Relaxed structures from a DFT study of interstitial H in amorphous In-Ga-Zn oxide (In:Ga:Zn = 2:1:2)

They can include metastable forms and reference structures, such as a clean host or a free molecule. Learned potentials proposed many of the starting structures, and made any amorphous part.

A periodic cell (Ga14HIn28O91Zn28, charge -1), relaxed in r2SCAN:
162
Lattice="12.712 0 0 0 12.712 0 0 0 12.712" pbc="T T T"
In 6.492 3.429 0.014
Ga 1.773 4.373 0.031
In 12.694 12.052 0.222
In 8.962 5.604 0.34
O 7.955 7.437 0.285
O 7.837 1.923 0.518
O 10.164 0.445 0.622
O 9.958 3.515 0.691
O 0.577 5.798 0.66
Zn 11.841 3.229 0.84
Zn 3.628 6.366 0.791
In 1.168 8.727 0.926
O 9.67 9.806 0.882
O 7.321 11.718 0.932
O 5.158 2.06 1.048
Zn 6.218 8.263 1.189
O 12.604 1.42 1.426
O 5.398 6.493 1.392
Zn 3.901 11.138 1.391
O 10.435 6.616 1.579
Ga 10.66 8.458 1.578
Zn 6.444 0.6 1.668
O 7.394 4.537 1.708
O 2.763 4.767 1.661
H 1.393 11.255 1.791
Zn 3.757 3.106 1.979
O 4.621 9.445 1.997
Zn 8.339 10.471 2.141
O 2.084 10.626 2.088
In 8.741 2.927 2.34
In 11.163 0.102 2.472
O 1.837 7.483 2.545
O 12.265 9.07 2.477
O 12.55 3.675 2.725
O 4.975 12.139 2.71
Ga 0.953 2.123 2.77
In 1.066 5.417 2.799
Ga 6.133 5.563 2.772
O 7.033 9.239 2.815
O 2.7 1.761 2.863
O 9.591 11.573 3.169
O 7.269 1.631 3.289
O 5.118 4.007 3.348
In 3.563 8.343 3.419
Ga 5.737 10.533 3.443
Zn 10.485 6.258 3.531
O 10.048 1.558 3.623
O 9.648 4.401 3.645
O 9.882 8.48 3.583
Zn 3.692 0.413 3.883
Ga 0.317 8.072 3.851
O 12.381 6.394 4.006
Zn 1.537 10.7 3.992
O 7.263 6.323 4.1
O 4.64 6.714 4.05
Zn 8.049 8.21 4.129
Ga 5.962 2.576 4.243
O 12.394 11.592 4.152
In 10.74 10.225 4.434
In 8.46 0.19 4.502
O 0.263 1.733 4.477
In 11.15 3.148 4.516
O 2.068 4.556 4.453
Zn 3.849 5.006 4.618
O 4.507 9.799 4.636
O 6.968 11.391 4.593
O 1.799 8.914 4.677
O 2.353 12.159 4.946
O 4.834 1.428 5.059
Ga 0.675 0.126 5.242
In 8.344 4.941 5.351
O 6.813 3.503 5.558
O 12.039 8.758 5.569
Zn 1.441 3.388 5.696
O 10.071 6.216 5.687
In 5.826 7.073 5.779
O 9.588 11.357 5.82
O 7.332 8.642 5.971
O 9.552 3.416 6.239
O 12.238 3.66 6.226
O 4.527 5.339 6.418
O 7.682 0.622 6.479
Ga 10.947 7.596 6.514
Zn 1.107 8.657 6.525
In 7.485 10.761 6.526
Zn 5.694 0.612 6.579
In 3.961 10.121 6.567
O 12.629 0.025 6.885
O 7.3 5.906 7.039
Zn 10.633 12.357 7.017
O 1.752 2.22 7.132
O 4.601 8.168 7.087
In 5.788 3.938 7.324
O 5.434 11.435 7.266
Zn 8.627 2.107 7.383
In 10.73 4.716 7.379
O 9.746 8.649 7.393
O 2.054 10.133 7.373
Zn 8.055 7.659 7.599
O 1.687 7.305 7.705
In 12.451 2.119 7.829
O 4.844 2.032 7.89
O 10.401 1.348 7.995
O 11.57 6.613 7.974
In 3.713 6.518 8.051
Ga 3.053 1.612 8.252
O 8.239 10.648 8.458
In 0.875 11.661 8.5
O 2.837 12.529 8.495
O 7.349 3.058 8.598
O 11.059 11.34 8.629
In 0.668 5.757 8.743
Ga 9.935 9.896 8.748
O 2.566 4.896 8.781
O 12.192 3.963 8.923
O 9.603 5.011 9.117
O 5.401 5.111 9.127
Zn 2.217 9.001 9.105
Zn 4.52 11.706 9.13
O 0.124 0.83 9.535
Zn 6.167 1.819 9.531
In 7.546 5.104 9.534
O 8.041 7.278 9.567
O 0.553 9.893 9.603
Zn 10.2 6.898 9.716
O 3.453 7.633 9.836
Zn 7.626 11.888 9.791
In 10.757 0.364 9.935
O 2.854 2.226 10.011
O 5.911 12.703 10.01
O 3.577 10.294 10.095
In 3.878 4.092 10.208
O 10.483 8.844 10.191
Zn 10.905 4.069 10.481
O 0.401 6.659 10.609
O 8.869 0.323 10.859
O 10.684 2.246 11.012
Ga 12.079 9.64 11.045
In 1.052 1.945 11.107
O 5.295 2.73 11.094
Zn 2.211 6.872 11.098
Zn 4.204 8.771 11.23
O 7.889 10.503 11.19
In 7.777 8.458 11.265
Zn 2.523 11.198 11.375
O 11.299 11.379 11.419
O 10.541 5.8 11.476
O 7.686 4.664 11.566
O 3.114 5.252 11.753
O 1.691 0.134 11.899
O 0.192 3.65 11.913
In 3.971 1.284 12.107
O 5.849 9.061 12.067
Ga 12.086 6.484 12.175
O 0.992 10.237 12.215
Zn 6.146 11.036 12.213
Ga 9.429 1.819 12.288
In 9.293 11.493 12.399
O 4.325 11.927 12.393
O 2.871 7.959 12.612
O 11.96 8.322 12.567
O 2.509 2.632 12.706

A periodic cell (Ga14HIn28O91Zn28, charge -1), relaxed in HSE06:
162
Lattice="12.712 0 0 0 12.712 0 0 0 12.712" pbc="T T T"
In 6.508 3.435 0.013
Ga 1.773 4.343 0.027
In 8.962 5.615 0.33
O 7.923 7.421 0.262
In 12.672 11.979 0.252
O 7.837 1.936 0.507
O 10.122 0.436 0.606
O 9.952 3.521 0.692
O 0.561 5.757 0.655
Zn 11.839 3.242 0.846
Zn 3.612 6.351 0.806
In 1.164 8.705 0.917
O 9.672 9.808 0.883
O 7.319 11.726 0.925
O 5.177 2.094 1.068
Zn 6.199 8.269 1.202
O 12.575 1.458 1.436
O 5.372 6.505 1.441
Zn 3.898 11.151 1.412
O 10.383 6.633 1.598
Ga 10.656 8.464 1.592
Zn 6.455 0.606 1.683
O 7.394 4.536 1.699
O 2.746 4.744 1.655
H 1.383 11.232 1.801
Zn 3.763 3.112 2.02
O 4.612 9.452 2.014
Zn 8.346 10.489 2.138
O 2.082 10.617 2.087
In 8.748 2.927 2.329
In 11.156 0.084 2.421
O 1.857 7.471 2.531
O 12.28 9.041 2.451
O 4.978 12.145 2.723
Ga 0.929 2.12 2.771
O 12.548 3.689 2.758
In 1.075 5.41 2.804
Ga 6.149 5.552 2.773
O 7.03 9.262 2.815
O 2.679 1.775 2.872
O 9.588 11.591 3.182
O 7.285 1.649 3.295
O 5.128 4.02 3.37
In 3.562 8.345 3.424
Zn 10.495 6.22 3.523
Ga 5.734 10.54 3.456
O 10.056 1.549 3.608
O 9.882 8.534 3.584
O 9.634 4.375 3.654
Ga 0.314 8.071 3.841
Zn 3.684 0.433 3.893
O 12.388 6.396 3.984
Zn 1.537 10.699 3.992
O 7.262 6.322 4.098
O 4.628 6.743 4.099
Zn 8.047 8.217 4.12
O 12.392 11.564 4.186
Ga 5.981 2.588 4.255
In 10.733 10.247 4.446
In 8.468 0.193 4.5
O 0.263 1.729 4.486
In 11.136 3.129 4.51
O 2.075 4.567 4.462
Zn 3.851 5.029 4.647
O 4.493 9.812 4.638
O 6.971 11.4 4.603
O 1.794 8.904 4.657
O 2.334 12.174 4.927
O 4.854 1.433 5.052
Ga 0.657 0.116 5.238
In 8.342 4.949 5.356
O 6.81 3.524 5.571
O 12.043 8.752 5.559
Zn 1.403 3.365 5.661
O 10.065 6.221 5.654
In 5.837 7.067 5.792
O 9.591 11.362 5.828
O 7.327 8.648 5.967
O 9.543 3.441 6.25
O 12.211 3.634 6.215
O 7.698 0.642 6.462
O 4.535 5.342 6.45
Ga 10.949 7.588 6.488
Zn 1.122 8.666 6.513
In 7.495 10.754 6.516
Zn 5.709 0.608 6.57
In 3.999 10.092 6.576
O 12.644 0.023 6.894
O 7.3 5.921 7.029
Zn 10.641 12.362 7.029
O 1.746 2.249 7.146
O 4.63 8.16 7.107
In 5.795 3.943 7.338
O 5.442 11.427 7.261
Zn 8.636 2.119 7.388
In 10.734 4.719 7.371
O 9.758 8.623 7.396
O 2.091 10.138 7.359
Zn 8.051 7.668 7.606
O 1.696 7.307 7.694
In 12.455 2.127 7.837
O 4.843 2.043 7.887
O 11.595 6.591 7.921
O 10.417 1.357 7.996
In 3.709 6.528 8.054
Ga 3.051 1.632 8.249
O 8.234 10.612 8.441
In 0.903 11.683 8.488
O 2.84 12.552 8.5
O 7.35 3.066 8.605
O 11.034 11.346 8.636
In 0.673 5.764 8.726
Ga 9.941 9.886 8.735
O 2.572 4.931 8.812
O 12.187 3.979 8.899
O 9.6 5.042 9.102
O 5.415 5.092 9.145
Zn 2.229 9.022 9.096
Zn 4.522 11.718 9.128
O 0.124 0.842 9.532
Zn 6.155 1.824 9.534
In 7.552 5.102 9.543
O 8.02 7.28 9.58
O 0.571 9.936 9.588
Zn 10.191 6.904 9.725
O 3.452 7.646 9.828
Zn 7.639 11.859 9.783
In 10.769 0.365 9.935
O 2.853 2.241 10.003
O 5.934 12.697 9.99
O 3.577 10.314 10.111
In 3.881 4.087 10.208
O 10.529 8.833 10.155
Zn 10.905 4.069 10.464
O 0.419 6.639 10.594
O 8.888 0.287 10.839
O 10.638 2.253 10.989
Ga 12.095 9.64 11.028
In 1.077 1.913 11.119
O 5.297 2.73 11.11
Zn 2.237 6.834 11.083
Zn 4.174 8.781 11.242
O 7.889 10.477 11.191
In 7.713 8.446 11.264
Zn 2.498 11.213 11.371
O 11.3 11.361 11.413
O 10.551 5.795 11.48
O 7.682 4.675 11.568
O 3.121 5.221 11.762
O 1.615 0.101 11.913
O 0.209 3.61 11.907
O 5.824 9.075 12.075
In 4.012 1.306 12.15
Ga 12.107 6.477 12.154
O 0.994 10.196 12.202
Zn 6.146 11.045 12.219
Ga 9.423 1.809 12.281
In 9.303 11.473 12.377
O 4.317 11.963 12.411
O 2.859 7.934 12.606
O 11.968 8.302 12.555
O 2.522 2.602 12.696

A periodic cell (Ga14HIn28O91Zn28, charge -1), relaxed in r2SCAN:
162
Lattice="12.712 0 0 0 12.712 0 0 0 12.712" pbc="T T T"
O 2.497 2.639 0.023
In 6.446 3.474 0.047
Ga 1.76 4.369 0.029
In 8.976 5.603 0.346
O 7.955 7.422 0.289
O 7.793 1.957 0.483
In 0.382 11.883 0.556
O 9.943 3.499 0.688
O 0.542 5.732 0.679
O 9.822 0.418 0.798
Zn 11.835 3.253 0.837
Zn 3.62 6.364 0.819
In 1.242 8.814 0.947
O 9.679 9.772 0.913
O 7.376 11.785 1
O 5.137 2.082 1.096
H 8.915 0.298 1.157
Zn 6.213 8.248 1.206
O 12.582 1.427 1.378
O 5.405 6.47 1.386
Zn 3.796 11.136 1.418
O 10.452 6.607 1.592
Ga 10.711 8.443 1.591
Zn 6.336 0.585 1.737
O 7.39 4.544 1.731
O 2.756 4.775 1.671
O 1.949 10.716 1.857
Zn 3.731 3.123 2.027
O 4.624 9.46 2.011
Zn 8.352 10.476 2.148
In 8.739 2.949 2.351
In 11.248 0.018 2.499
O 1.836 7.478 2.543
O 12.26 9.1 2.517
O 12.534 3.663 2.744
O 4.939 12.126 2.727
Ga 0.921 2.106 2.762
In 1.057 5.41 2.81
Ga 6.121 5.572 2.799
O 7.049 9.231 2.801
O 2.672 1.754 2.867
O 9.61 11.553 3.187
O 7.275 1.638 3.289
O 5.114 4.013 3.373
In 3.548 8.369 3.428
Ga 5.747 10.525 3.43
O 10.065 1.533 3.592
Zn 10.498 6.265 3.557
O 9.891 8.444 3.612
O 9.655 4.4 3.665
Zn 1.473 10.777 3.702
Zn 3.668 0.419 3.903
Ga 0.342 8.085 3.856
O 12.396 6.408 4.02
O 4.633 6.723 4.044
O 7.26 6.325 4.122
Zn 8.051 8.21 4.13
O 12.358 11.582 4.199
Ga 5.968 2.584 4.255
In 8.485 0.185 4.505
O 0.254 1.684 4.474
In 11.145 3.115 4.531
O 2.07 4.539 4.456
In 10.737 10.19 4.468
Zn 3.84 5.026 4.639
O 1.793 9.021 4.621
O 6.989 11.39 4.579
O 4.609 9.724 4.664
O 2.337 12.093 4.883
O 4.84 1.425 5.059
Ga 0.69 0.081 5.259
In 8.356 4.942 5.372
O 6.825 3.5 5.572
O 12.056 8.747 5.593
Zn 1.441 3.362 5.69
O 10.094 6.198 5.726
In 5.826 7.105 5.774
O 9.6 11.353 5.846
O 7.36 8.644 5.981
O 12.245 3.63 6.235
O 9.562 3.403 6.253
O 4.545 5.36 6.425
O 7.703 0.624 6.482
Ga 10.979 7.583 6.543
Zn 1.15 8.7 6.488
In 3.982 10.137 6.542
In 7.497 10.766 6.529
Zn 5.715 0.634 6.587
O 12.653 0.012 6.912
Zn 10.646 12.352 7.048
O 1.772 2.2 7.129
O 7.309 5.902 7.053
O 4.623 8.185 7.111
O 5.455 11.449 7.248
In 5.808 3.962 7.336
Zn 8.651 2.096 7.406
In 10.746 4.697 7.405
O 9.772 8.633 7.421
O 2.101 10.147 7.369
Zn 8.075 7.649 7.6
O 1.703 7.322 7.677
O 4.853 2.055 7.9
In 12.485 2.113 7.855
O 10.435 1.346 8.035
O 11.582 6.603 8.011
In 3.727 6.532 8.055
Ga 3.067 1.626 8.276
O 8.239 10.626 8.477
In 0.933 11.66 8.497
O 2.879 12.538 8.516
O 7.369 3.056 8.612
In 0.692 5.777 8.75
O 11.041 11.345 8.67
O 2.582 4.907 8.773
Ga 9.943 9.884 8.77
O 12.225 3.962 8.93
Zn 2.235 9 9.09
Zn 4.576 11.709 9.113
O 9.637 4.989 9.155
O 5.419 5.103 9.152
Zn 6.159 1.845 9.548
In 7.578 5.089 9.548
O 0.538 9.87 9.512
O 0.18 0.815 9.57
O 8.072 7.265 9.573
Zn 10.231 6.9 9.744
O 3.454 7.634 9.846
Zn 7.646 11.873 9.815
O 5.958 0.009 9.982
In 10.831 0.347 9.974
O 2.836 2.236 10.027
O 3.638 10.285 10.063
In 3.871 4.091 10.217
O 10.512 8.874 10.24
Zn 11.004 4.068 10.527
O 0.411 6.666 10.627
O 8.935 0.266 10.913
Ga 12.156 9.69 11.037
O 10.687 2.226 11.052
O 5.278 2.726 11.127
Zn 2.219 6.884 11.12
In 1.072 1.88 11.186
Zn 4.219 8.77 11.236
O 7.892 10.476 11.22
In 7.739 8.422 11.264
Zn 2.639 11.214 11.349
O 10.568 5.811 11.5
O 11.422 11.428 11.504
O 7.693 4.649 11.583
O 3.104 5.249 11.761
O 0.18 3.623 11.885
O 1.86 0.123 12.009
O 5.855 9.061 12.094
O 1.069 10.198 12.075
In 3.97 1.271 12.165
Ga 9.332 1.858 12.206
Ga 12.105 6.52 12.205
Zn 6.204 11.035 12.307
In 9.466 11.318 12.282
O 4.416 11.919 12.435
O 2.901 7.955 12.626
O 12.013 8.349 12.617

A periodic cell (Ga14HIn28O91Zn28, charge -1), relaxed in HSE06:
162
Lattice="12.712 0 0 0 12.712 0 0 0 12.712" pbc="T T T"
O 2.506 2.627 0.006
In 6.466 3.457 0.04
Ga 1.761 4.351 0.027
In 8.975 5.607 0.336
O 7.928 7.405 0.269
O 7.806 1.957 0.467
In 0.366 11.853 0.568
O 9.941 3.494 0.688
O 0.525 5.697 0.676
O 9.777 0.371 0.775
Zn 11.837 3.268 0.845
Zn 3.607 6.359 0.835
In 1.244 8.803 0.943
O 9.688 9.774 0.912
O 7.352 11.804 1.026
H 8.857 0.232 1.095
O 5.148 2.105 1.117
Zn 6.196 8.254 1.224
O 12.552 1.456 1.401
O 5.382 6.485 1.438
Zn 3.798 11.132 1.438
O 10.407 6.617 1.602
Ga 10.719 8.441 1.584
O 7.387 4.532 1.719
O 2.74 4.761 1.667
Zn 6.317 0.587 1.782
O 1.951 10.691 1.845
O 4.618 9.457 2.037
Zn 3.737 3.136 2.065
Zn 8.356 10.488 2.135
In 8.743 2.94 2.338
O 1.851 7.47 2.533
O 12.271 9.081 2.496
In 11.226 12.706 2.451
Ga 0.897 2.11 2.767
O 12.532 3.679 2.772
In 1.064 5.407 2.815
Ga 6.139 5.554 2.796
O 7.047 9.253 2.806
O 4.925 12.124 2.751
O 2.651 1.778 2.875
O 9.599 11.562 3.199
O 7.282 1.655 3.299
O 5.121 4.025 3.398
In 3.543 8.372 3.445
Ga 5.741 10.527 3.45
Zn 10.498 6.243 3.549
O 10.064 1.523 3.583
O 9.89 8.476 3.617
O 9.638 4.378 3.669
Zn 1.449 10.777 3.684
Ga 0.335 8.085 3.845
Zn 3.65 0.44 3.916
O 12.397 6.412 3.998
O 7.257 6.318 4.119
O 4.616 6.751 4.101
Zn 8.046 8.213 4.124
O 12.331 11.576 4.196
Ga 5.981 2.596 4.273
In 8.486 0.184 4.5
O 0.25 1.696 4.486
In 11.125 3.105 4.524
O 2.073 4.557 4.467
In 10.724 10.201 4.471
O 1.78 9.016 4.601
O 6.986 11.398 4.596
Zn 3.839 5.048 4.671
O 4.587 9.742 4.672
O 2.297 12.112 4.843
O 4.856 1.426 5.056
Ga 0.658 0.076 5.239
In 8.354 4.947 5.375
Zn 1.399 3.34 5.649
O 6.821 3.518 5.589
O 12.055 8.746 5.587
O 10.09 6.198 5.703
In 5.839 7.087 5.79
O 9.6 11.347 5.85
O 7.354 8.646 5.98
O 12.216 3.612 6.224
O 9.554 3.427 6.263
O 7.722 0.64 6.464
O 4.55 5.357 6.461
Ga 10.979 7.575 6.52
Zn 1.163 8.715 6.476
In 7.511 10.755 6.524
Zn 5.733 0.626 6.577
In 4.037 10.1 6.569
O 12.666 0.005 6.91
O 7.308 5.913 7.042
Zn 10.655 12.351 7.049
O 1.766 2.228 7.134
O 4.662 8.169 7.137
O 5.474 11.44 7.253
Zn 8.658 2.108 7.407
In 5.818 3.966 7.355
In 10.748 4.702 7.399
O 9.78 8.601 7.432
O 2.147 10.154 7.351
Zn 8.066 7.655 7.611
O 1.714 7.332 7.671
O 4.859 2.065 7.897
In 12.49 2.123 7.854
O 10.454 1.353 8.027
O 11.606 6.585 7.965
In 3.724 6.54 8.061
Ga 3.069 1.652 8.264
O 8.234 10.588 8.469
In 0.978 11.686 8.468
O 2.895 12.566 8.513
O 7.373 3.061 8.625
In 0.696 5.789 8.737
O 11.014 11.348 8.667
O 2.587 4.947 8.812
Ga 9.949 9.872 8.757
O 12.223 3.975 8.91
O 9.634 5.019 9.14
Zn 2.255 9.02 9.076
Zn 4.585 11.726 9.118
O 5.435 5.081 9.175
O 0.574 9.925 9.496
O 0.188 0.826 9.558
Zn 6.145 1.85 9.556
In 7.586 5.083 9.563
O 8.053 7.268 9.593
Zn 10.226 6.905 9.75
O 3.462 7.651 9.84
Zn 7.667 11.845 9.816
O 5.99 0.002 9.967
In 10.848 0.349 9.957
O 2.83 2.263 10.005
O 3.637 10.31 10.079
In 3.876 4.09 10.225
O 10.563 8.869 10.21
Zn 11.011 4.063 10.518
O 0.43 6.657 10.616
O 8.968 0.23 10.899
O 10.662 2.223 11.032
Ga 12.182 9.699 11.007
O 5.267 2.715 11.148
Zn 2.247 6.856 11.105
In 1.097 1.869 11.176
Zn 4.198 8.786 11.248
O 7.905 10.454 11.236
In 7.681 8.412 11.268
Zn 2.615 11.228 11.355
O 10.58 5.804 11.503
O 11.436 11.418 11.465
O 7.686 4.656 11.588
O 3.111 5.23 11.771
O 0.194 3.592 11.879
O 1.822 0.118 12.024
O 5.838 9.082 12.106
O 1.06 10.182 12.075
In 3.983 1.28 12.217
Ga 9.342 1.825 12.203
Ga 12.125 6.514 12.187
In 9.514 11.277 12.242
Zn 6.211 11.054 12.324
O 4.409 11.947 12.455
O 2.889 7.943 12.62
O 12.022 8.33 12.616
